Relaxed structures from a DFT study of a free-standing (-111) film of 6 cation layers cut from monoclinic (P21/c) Hf0.5Zr0.5O2; Hf and Zr in alternate planes, 2×1 cell, bare

They can include metastable forms, forms that only their symmetry keeps from distorting, and reference structures, such as a clean host or a free molecule. Many lattices were held, and may come from another functional. Learned potentials proposed many of the starting structures, and made any amorphous part.

A film (24 Hf, 96 O and 24 Zr atoms), relaxed in r2SCAN+rVV10:
144
Lattice="13.4523 0 0 3.2387 6.5365 0 0 0 32.2" pbc="T T F"
O 8.492 4.366 6.982
O 15.218 4.366 6.982
O 5.549 3.518 7.426
O 12.275 3.518 7.426
O 0.263 0.189 7.529
O 6.989 0.189 7.529
O 3.394 2.33 7.847
O 10.121 2.33 7.847
Zr 3.526 4.464 7.844
Zr 10.252 4.464 7.844
Hf 5.383 1.573 8.146
Hf 12.109 1.573 8.146
O 7.268 6.508 8.177
O 13.994 6.508 8.177
Zr 2.07 0.867 8.41
Zr 8.796 0.867 8.41
Hf 7.13 4.458 8.431
Hf 13.857 4.458 8.431
O 7.331 2.318 8.926
O 14.058 2.318 8.926
O 5.155 5.416 9.125
O 11.881 5.416 9.125
O 2.349 4.536 9.469
O 9.075 4.536 9.469
O 5.119 1.877 10.101
O 11.845 1.877 10.101
O 2.364 1.148 10.49
O 9.09 1.148 10.49
O 6.879 4.26 10.705
O 13.605 4.26 10.705
Zr 7.1 2.072 11.035
Zr 13.826 2.072 11.035
O 0.188 0.015 11.134
O 6.914 0.015 11.134
Hf 5.372 5.634 11.256
Hf 12.098 5.634 11.256
Zr 8.842 5.001 11.451
Zr 15.568 5.001 11.451
O 4.083 4.083 11.592
O 10.809 4.083 11.592
Hf 3.851 2.066 11.729
Hf 10.578 2.066 11.729
O 7.326 6.423 12.021
O 14.052 6.423 12.021
O 1.897 2.968 12.247
O 8.623 2.968 12.247
O 5.781 2.16 12.601
O 12.508 2.16 12.601
O 5.145 6.076 13.269
O 11.871 6.076 13.269
O 9.087 5.268 13.659
O 15.813 5.268 13.659
O 3.614 1.853 13.863
O 10.34 1.853 13.863
Zr 7.098 6.181 14.169
Zr 13.824 6.181 14.169
O 6.908 4.138 14.275
O 13.634 4.138 14.275
Hf 2.121 3.262 14.438
Hf 8.848 3.262 14.438
Zr 5.598 2.592 14.611
Zr 12.324 2.592 14.611
O 7.56 1.691 14.735
O 14.287 1.691 14.735
Hf 3.86 6.199 14.855
Hf 10.586 6.199 14.855
O 4.088 4.011 15.179
O 10.814 4.011 15.179
O 5.375 0.577 15.392
O 12.102 0.577 15.392
O 5.796 6.278 15.755
O 12.523 6.278 15.755
O 1.901 3.673 16.425
O 8.627 3.673 16.424
O 5.851 2.871 16.817
O 12.577 2.871 16.817
O 3.616 5.99 17.006
O 10.343 5.99 17.006
Zr 3.858 3.788 17.336
Zr 10.584 3.788 17.336
O 3.674 1.741 17.433
O 10.401 1.741 17.433
Hf 5.614 0.859 17.58
Hf 12.34 0.859 17.58
Zr 2.366 0.19 17.747
Zr 9.092 0.19 17.747
O 7.562 5.829 17.884
O 14.289 5.829 17.884
Hf 7.349 3.803 18.02
Hf 14.075 3.803 18.02
O 0.852 1.61 18.324
O 7.578 1.61 18.324
O 5.379 4.718 18.547
O 12.105 4.718 18.547
O 2.552 3.884 18.908
O 9.278 3.885 18.908
O 5.408 1.239 19.587
O 12.134 1.239 19.587
O 2.605 0.479 19.962
O 9.331 0.479 19.962
O 7.103 3.572 20.162
O 13.829 3.572 20.162
Zr 7.356 1.377 20.463
Zr 14.082 1.377 20.463
O 3.666 5.883 20.582
O 10.393 5.883 20.582
Hf 5.611 4.982 20.731
Hf 12.337 4.982 20.731
Zr 2.347 4.355 20.932
Zr 9.073 4.355 20.932
O 4.315 3.409 21.019
O 11.042 3.409 21.019
Hf 4.116 1.367 21.168
Hf 10.842 1.367 21.168
O 7.546 5.734 21.484
O 14.272 5.734 21.484
O 2.137 2.293 21.717
O 8.863 2.293 21.717
O 6.068 1.556 22.094
O 12.794 1.556 22.094
O 5.35 5.38 22.717
O 12.076 5.38 22.717
O 2.578 4.555 23.066
O 9.305 4.555 23.066
O 3.867 1.131 23.276
O 10.594 1.131 23.276
Hf 2.412 2.567 23.766
Hf 9.138 2.567 23.766
Zr 7.284 5.509 23.808
Zr 14.01 5.509 23.808
Zr 5.832 1.855 24.07
Zr 12.558 1.855 24.07
O 7.218 3.437 24.07
O 13.945 3.437 24.07
O 1.114 1.057 24.279
O 7.84 1.057 24.279
Hf 4.157 5.484 24.31
Hf 10.883 5.484 24.31
O 4.167 3.276 24.679
O 10.893 3.276 24.679
O 8.923 6.439 24.789
O 15.649 6.439 24.789
O 5.921 5.572 25.218
O 12.647 5.572 25.218
